Relaxed point defects in GaInAs2 (P-4m2)

Each is one defect in a periodic cell, named by the atoms that it adds and removes. Nearby atoms may have rearranged, and its site needn't be the most stable one. Unless it was free, the lattice is the bulk crystal's, which may come from another functional.

One interstitial In atom (As24Ga12In13, charge +3), loosely relaxed in r2SCAN+rVV10:
49
Lattice="-4.1353 -8.2706 -5.8981 4.1353 -8.2706 5.8981 -8.2706 4.1353 5.8981" pbc="T T T"
In -2.092 -10.333 -2.946
In -6.348 -6.223 -2.787
In -2.068 -6.198 -2.774
As -2.116 -12.407 -1.4
As -6.155 -4.098 -1.359
As -6.199 -8.323 -1.328
As -2.07 -8.317 -1.33
As -2.066 -4.085 -1.32
Ga -0.127 -12.298 -0.007
Ga -8.253 -8.286 0.009
Ga -4.134 -8.273 0.006
Ga -0.02 -8.262 0.025
Ga -8.174 -4.223 0.001
Ga -4.12 -4.145 0.029
Ga -0.009 -4.144 0.024
Ga -0.12 -0.112 -0.004
As -4.087 -10.338 1.333
As -4.08 -6.214 1.338
As 0 -6.202 1.343
As -0.111 -14.474 1.4
As 0.006 -10.306 1.38
As -8.303 -6.239 1.364
As -8.151 -2.055 1.427
As -4.155 -2.07 1.35
As -0.017 -2.102 1.38
In -6.217 -10.335 2.769
In -6.179 -6.043 2.802
In -2.061 -10.317 2.947
In 2.043 -6.209 2.943
In -2.091 -2.082 2.942
In 2.069 -10.348 2.953
In -2.038 -6.18 2.956
In -6.037 -2.067 3.132
As -6.216 -12.5 4.473
As -2.024 -8.255 4.513
As 2.026 -8.278 4.503
As -6.22 -8.177 4.479
As -2.072 -4.131 4.537
As -6.213 -4.182 4.592
As -6.202 0.051 4.591
In -6.195 -10.337 5.908
Ga 0.007 -8.29 5.897
Ga -4.024 -8.168 5.883
Ga -4.111 -4.138 5.881
Ga -0.014 -4.108 5.874
As 0.072 -6.195 7.194
As -4.202 -2.082 7.218
As -4.149 -6.167 7.26
In -2.018 -6.362 8.69

One interstitial In atom (As24Ga12In13, charge +2, atomic moments summing to 0.6 μB), relaxed in r2SCAN+rVV10:
49
Lattice="-4.1353 -8.2706 -5.8981 4.1353 -8.2706 5.8981 -8.2706 4.1353 5.8981" pbc="T T T"
In -2.065 -10.335 -2.94
In -6.363 -6.207 -2.804
In -2.066 -6.2 -2.789
As -2.116 -12.413 -1.389
As -6.207 -8.303 -1.324
As -2.071 -8.313 -1.325
As -6.154 -4.1 -1.339
As -2.053 -4.09 -1.324
Ga -0.111 -12.32 -0.002
Ga -8.265 -8.279 0.009
Ga -4.138 -8.271 0.011
Ga -0.014 -8.262 0.023
Ga -8.185 -4.206 0.003
Ga -4.102 -4.135 0.028
Ga 0.006 -4.146 0.019
Ga -0.098 -0.096 -0.002
As -4.096 -10.343 1.336
As -4.082 -6.203 1.338
As 0.005 -6.202 1.349
As -0.133 -14.478 1.445
As -0.004 -10.31 1.376
As -8.29 -6.227 1.354
As -8.144 -2.055 1.448
As -4.111 -2.065 1.357
As 0.012 -2.102 1.377
In -6.219 -10.342 2.793
In -6.179 -6.042 2.817
In 2.065 -10.349 2.948
In 2.055 -6.212 2.945
In -2.066 -10.326 2.954
In -2.04 -6.184 2.958
In -2.054 -2.069 2.951
In -6.035 -2.067 3.091
As -6.21 -12.526 4.445
As -6.227 -8.156 4.44
As -2.023 -8.259 4.519
As 2.035 -8.28 4.508
As -2.077 -4.128 4.539
As -6.216 -4.16 4.576
As -6.201 0.03 4.572
In -6.209 -10.338 5.901
Ga 0.013 -8.288 5.896
Ga -4.05 -8.189 5.872
Ga -4.128 -4.135 5.884
Ga -0.021 -4.123 5.881
As -4.173 -6.178 7.236
As 0.027 -6.205 7.207
As -4.191 -2.078 7.218
In -2.065 -6.362 8.703

In in place of one As atom (As23Ga12In13, charge -2), loosely relaxed in r2SCAN+rVV10:
48
Lattice="-4.1353 -8.2706 -5.8981 4.1353 -8.2706 5.8981 -8.2706 4.1353 5.8981" pbc="T T T"
In -2.088 -10.282 -2.962
In -6.199 -6.197 -2.934
In -2.074 -6.195 -2.917
As -2.099 -12.35 -1.408
As -6.236 -8.267 -1.318
As -2.023 -8.259 -1.318
As -6.235 -4.129 -1.323
As -2.013 -4.134 -1.327
Ga -0.022 -12.363 -0.031
Ga -8.277 -8.289 0.043
Ga -4.127 -8.28 -0.012
Ga 0.015 -8.256 0.034
Ga 0.021 -4.161 0.036
Ga -8.281 -4.089 0.026
Ga -4.112 -4.116 -0.036
Ga -0.017 -0.06 -0.025
In 0.01 -14.482 1.294
As -0.017 -10.312 1.312
As -4.107 -6.186 1.317
As -4.085 -2.059 1.344
As 0.017 -2.108 1.321
As -4.148 -10.35 1.353
As -8.267 -6.186 1.361
As 0.022 -6.208 1.382
As -8.232 -2.041 1.403
In -2.063 -10.364 2.939
In 2.013 -10.39 2.921
In -6.162 -6.189 2.912
In -6.144 -2.059 2.937
In -6.2 -10.35 2.981
In -2.067 -6.203 2.951
In 2.064 -6.213 3.008
In -2.021 -2.04 2.951
As -6.188 -12.457 4.512
As -2.079 -8.282 4.528
As 2.046 -8.338 4.492
As -6.193 -8.227 4.498
As -6.204 -4.129 4.531
As -2.085 -4.125 4.537
As -6.193 -0.004 4.549
Ga -4.146 -8.279 5.893
Ga 0.009 -8.267 5.871
Ga -0.001 -4.153 5.888
Ga -4.149 -4.137 5.908
As -4.166 -6.21 7.249
As -0.026 -6.22 7.238
As -4.151 -2.088 7.293
In -2.069 -6.221 8.814

In in place of one As atom (As23Ga12In13, charge -1, atomic moments summing to 0.6 μB), relaxed in r2SCAN+rVV10:
48
Lattice="-4.1353 -8.2706 -5.8981 4.1353 -8.2706 5.8981 -8.2706 4.1353 5.8981" pbc="T T T"
In -2.108 -10.287 -2.995
In -6.101 -6.196 -2.782
In -2.186 -6.188 -2.791
As -2.08 -12.345 -1.431
As -6.217 -8.31 -1.286
As -2.054 -8.301 -1.303
As -6.227 -4.083 -1.279
As -2.05 -4.079 -1.312
Ga -4.089 -12.418 -0.004
Ga -4.127 -8.302 0.041
Ga 0.016 -4.165 0.021
Ga -8.328 -4.101 0.02
Ga -4.121 -4.086 0.021
In -0.011 -14.485 1.182
As 0.004 -10.302 1.302
As -8.284 -6.189 1.343
As -4.103 -6.184 1.328
As -0.026 -2.122 1.319
As -4.123 -10.367 1.388
As 0.012 -6.206 1.371
As -8.386 -2.046 1.398
As -4.144 -2.045 1.396
In -2.025 -10.348 2.947
In -6.179 -6.168 2.893
In -6.254 -2.055 2.934
In -6.206 -10.348 2.97
In -2.065 -6.213 2.964
In 2.069 -6.209 2.981
In -2.05 -2.069 2.965
As -6.203 -12.467 4.484
As 2.042 -8.345 4.46
As -6.179 -8.214 4.468
As -6.206 -4.124 4.524
As -6.209 0.005 4.529
As -2.06 -8.285 4.555
As -2.052 -4.143 4.556
Ga -8.269 -8.178 5.817
Ga -8.304 4.016 5.825
Ga -4.154 -8.277 5.883
Ga 0.038 -8.286 5.881
Ga -8.249 -4.109 5.918
Ga -4.134 -4.133 5.89
Ga -4.164 -0.018 5.925
As -4.099 -6.209 7.228
As 0.137 -6.224 7.244
As -4.145 -2.083 7.272
In -6.204 -6.245 8.771
In -1.975 -6.226 8.777

As in place of one In atom (As49Ga24In23, charge +2), relaxed in r2SCAN+rVV10:
96
Lattice="0 8.2706 11.7963 8.2706 -12.4059 0 8.2706 12.4059 0" pbc="T T T"
Ga 8.314 -8.221 0.017
Ga 0.03 -0.038 -0.001
Ga 4.087 -0.036 0.003
Ga 8.273 4.143 0.009
Ga 12.404 4.147 0.009
Ga 4.088 4.185 0.016
As 4.153 -2.083 1.347
As 8.27 -2.057 1.344
As 12.396 -2.056 1.343
As 8.252 2.069 1.347
As 12.417 2.072 1.346
As 8.241 10.321 1.344
As 8.329 -10.336 1.444
As 8.25 -6.17 1.352
As 4.063 2.069 1.441
As 4.151 6.236 1.353
As 8.275 6.206 1.355
As 12.397 6.208 1.36
In 6.186 -6.18 2.949
In 10.335 -6.196 2.895
In 6.217 -2.076 2.943
In 10.333 -2.084 2.942
As 2.06 2.071 2.947
In 6.216 6.225 2.947
In 6.177 10.332 2.942
In 10.331 10.339 2.881
In 6.229 2.072 3.002
In 10.335 2.082 2.961
In 14.438 2.076 3.006
In 10.335 6.24 2.959
As 10.333 -4.168 4.534
As 6.199 -4.127 4.545
As 6.231 -0.013 4.535
As 10.333 -0.009 4.523
As 2.061 0.086 4.453
As 2.062 4.05 4.465
As 6.228 4.158 4.536
As 10.33 4.163 4.544
As 14.434 4.16 4.541
As 6.197 8.28 4.542
As 10.331 8.327 4.544
As 6.164 12.393 4.536
Ga 8.266 -4.14 5.889
Ga 8.292 0.001 5.906
Ga 12.374 0.002 5.906
Ga 4.183 0.058 5.879
Ga 4.187 4.081 5.891
Ga 16.475 4.081 5.894
Ga 8.278 4.15 5.922
Ga 12.379 4.156 5.925
Ga 4.128 8.264 5.887
Ga 8.259 8.291 5.897
Ga 12.403 8.294 5.896
Ga 8.209 12.462 5.882
As 8.288 -6.229 7.21
As 8.269 -2.073 7.245
As 4.107 6.177 7.209
As 4.129 10.332 7.244
As 8.289 10.379 7.218
As 12.377 10.381 7.217
As 4.149 2.063 7.284
As 8.271 2.068 7.252
As 12.397 2.069 7.252
As 8.258 6.231 7.261
As 12.405 6.235 7.262
As 8.25 14.465 7.286
In 10.334 -2.064 8.834
In 6.191 -2.042 8.821
In 10.334 2.09 8.846
In 2.062 6.182 8.831
In 6.17 6.208 8.84
In 10.331 6.221 8.848
In 14.493 6.212 8.839
In 6.202 10.36 8.825
In 10.334 10.356 8.843
In 6.237 2.059 8.878
In 6.159 14.461 8.88
In 10.336 14.474 8.86
As 10.337 0.002 10.425
As 6.196 4.146 10.434
As 10.334 4.149 10.43
As 2.06 8.269 10.414
As 6.175 8.3 10.441
As 10.331 8.288 10.429
As 14.488 8.305 10.441
As 10.339 12.407 10.442
As 10.334 16.544 10.437
As 6.199 16.552 10.43
As 6.223 -0.024 10.477
As 6.182 12.378 10.478
Ga 4.131 4.12 11.786
Ga 8.267 4.163 11.779
Ga 12.401 4.164 11.779
Ga 8.26 8.274 11.788
Ga 12.4 8.277 11.788
Ga 8.262 16.525 11.782

As in place of one Ga atom (As49Ga23In24, charge +2), relaxed in r2SCAN+rVV10:
96
Lattice="0 8.2706 11.7963 8.2706 -12.4059 0 8.2706 12.4059 0" pbc="T T T"
Ga 4.149 -4.144 -0.001
Ga 12.392 -4.143 0
Ga 8.27 0.003 0.013
Ga 4.149 4.147 0.002
Ga 8.271 4.149 0.001
Ga 12.395 4.149 0.002
Ga 4.175 -0.001 0.067
Ga 12.365 0.001 0.069
As 8.269 -2.075 1.348
As 8.269 -10.339 1.382
As 8.271 -6.224 1.355
As 4.151 -2.082 1.36
As 12.388 -2.082 1.361
As 4.153 2.082 1.359
As 8.27 2.079 1.354
As 12.388 2.084 1.36
As 4.137 6.205 1.355
As 8.27 6.23 1.357
As 12.405 6.205 1.356
As 8.269 10.338 1.375
In 6.201 -6.201 2.942
In 10.341 -6.202 2.941
In 6.2 6.206 2.948
In 10.34 6.207 2.946
In 6.222 -2.062 2.96
In 10.316 -2.062 2.96
In 2.13 2.037 2.981
In 14.41 2.036 2.983
In 6.219 2.077 2.967
In 10.321 2.078 2.966
In 6.144 10.367 2.978
In 10.394 10.367 2.98
As 6.199 -4.137 4.533
As 10.34 -4.139 4.532
As 6.203 0.003 4.54
As 10.338 0.003 4.54
As 2.06 4.134 4.524
As 6.201 4.148 4.543
As 10.338 4.148 4.543
As 14.481 4.135 4.524
As 6.212 8.276 4.532
As 10.326 8.275 4.531
As 6.199 12.401 4.58
As 10.346 12.403 4.581
Ga 8.269 -4.138 5.874
Ga 4.158 0.003 5.922
Ga 8.27 0.021 5.888
Ga 12.383 0.002 5.919
Ga 4.129 4.137 5.897
Ga 8.269 4.144 5.899
Ga 12.409 4.136 5.897
Ga 4.131 8.28 5.891
Ga 8.268 8.276 5.903
Ga 12.404 8.278 5.889
Ga 8.271 12.401 5.929
Ga 8.27 16.517 5.883
As 8.271 -6.21 7.218
As 8.271 -2.067 7.22
As 8.271 2.075 7.249
As 8.269 6.209 7.249
As 4.137 2.075 7.255
As 12.405 2.073 7.255
As 4.139 6.216 7.251
As 12.401 6.216 7.251
As 4.139 10.328 7.267
As 8.272 10.332 7.262
As 12.405 10.327 7.268
As 8.272 14.474 7.258
In 6.23 -2.013 8.82
In 10.312 -2.012 8.817
In 6.207 2.085 8.838
In 10.335 2.086 8.837
In 2.046 6.157 8.814
In 6.208 6.197 8.847
In 10.33 6.198 8.846
In 14.493 6.155 8.812
In 6.199 14.463 8.84
In 10.343 14.464 8.842
In 6.207 10.347 8.856
In 10.336 10.349 8.857
As 6.19 0.012 10.434
As 10.357 0.012 10.434
As 6.207 4.136 10.438
As 10.336 4.137 10.438
As 2.086 8.274 10.418
As 6.194 8.269 10.428
As 10.347 8.27 10.428
As 14.455 8.272 10.42
As 6.207 12.41 10.441
As 10.337 12.411 10.443
As 6.185 16.537 10.431
As 10.356 16.538 10.433
Ga 8.273 0.026 11.734
Ga 8.269 16.516 11.728
As 8.27 -4.135 11.793
Ga 8.271 4.126 11.794

Ga in place of one As atom (As47Ga25In24, charge -2), relaxed in r2SCAN+rVV10:
96
Lattice="0 8.2706 11.7963 8.2706 -12.4059 0 8.2706 12.4059 0" pbc="T T T"
Ga 4.135 -4.133 0.008
Ga 8.269 -4.105 0.014
Ga 12.408 -4.134 0.007
Ga 4.115 0.021 0.007
Ga 8.269 0.019 0.004
Ga 12.421 0.018 0.004
Ga 8.271 8.242 0.008
Ga 8.265 -8.321 0.058
Ga 16.532 0.04 0.061
Ga 8.275 -10.344 1.297
As 8.271 -6.172 1.323
As 8.274 10.301 1.329
As 4.129 -2.062 1.362
As 12.416 -2.062 1.361
As 8.272 -2.038 1.363
As 4.115 2.068 1.385
As 8.272 2.068 1.364
As 12.43 2.066 1.383
As 4.128 6.197 1.355
As 8.273 6.174 1.355
As 12.418 6.196 1.355
In 6.23 -6.223 2.95
In 10.313 -6.221 2.945
In 1.941 2.07 2.907
In 6.19 2.066 2.932
In 10.355 2.066 2.932
In 14.603 2.065 2.904
In 6.197 6.207 2.947
In 10.348 6.205 2.947
In 6.197 -2.063 2.957
In 10.348 -2.063 2.955
In 6.231 10.367 2.953
In 10.316 10.37 2.953
As 6.206 -4.14 4.539
As 10.34 -4.14 4.536
As 6.203 0.005 4.549
As 10.344 0.006 4.548
As 2.092 4.126 4.542
As 6.208 4.132 4.533
As 10.342 4.132 4.534
As 14.459 4.12 4.542
As 6.202 8.28 4.534
As 10.341 8.28 4.532
As 6.185 12.424 4.554
As 10.364 12.425 4.556
Ga 8.276 -8.26 5.873
Ga 8.273 -4.131 5.909
Ga 4.134 -0.017 5.916
Ga 8.272 -0.005 5.909
Ga 12.413 -0.017 5.913
Ga 8.274 4.137 5.894
Ga 4.137 4.151 5.888
Ga 12.413 4.15 5.891
Ga 4.136 8.275 5.903
Ga 8.271 8.272 5.895
Ga 12.406 8.278 5.901
Ga 8.274 12.399 5.885
As 4.128 2.08 7.232
As 12.414 2.078 7.234
As 4.159 6.204 7.246
As 12.383 6.208 7.243
As 8.273 14.477 7.24
As 8.272 -6.207 7.255
As 8.273 -2.068 7.275
As 8.274 2.075 7.258
As 8.273 6.204 7.255
As 4.115 10.327 7.276
As 8.27 10.334 7.257
As 12.431 10.327 7.278
In 6.182 2.075 8.835
In 10.363 2.073 8.84
In 2.089 6.205 8.832
In 14.453 6.199 8.828
In 6.198 10.337 8.849
In 10.343 10.338 8.847
In 6.205 14.47 8.838
In 10.339 14.473 8.839
In 6.212 -2.078 8.9
In 10.334 -2.075 8.899
In 6.206 6.221 8.858
In 10.338 6.221 8.858
As 6.205 0.036 10.425
As 10.332 0.034 10.428
As 6.205 4.145 10.436
As 10.338 4.146 10.438
As 2.059 8.231 10.436
As 14.476 8.224 10.433
As 6.199 12.406 10.438
As 10.342 12.407 10.437
As 6.203 16.534 10.431
As 10.341 16.537 10.432
As 6.199 8.279 10.454
As 10.34 8.281 10.452
Ga 4.119 12.385 11.795
Ga 8.27 12.388 11.79
Ga 12.418 12.383 11.795
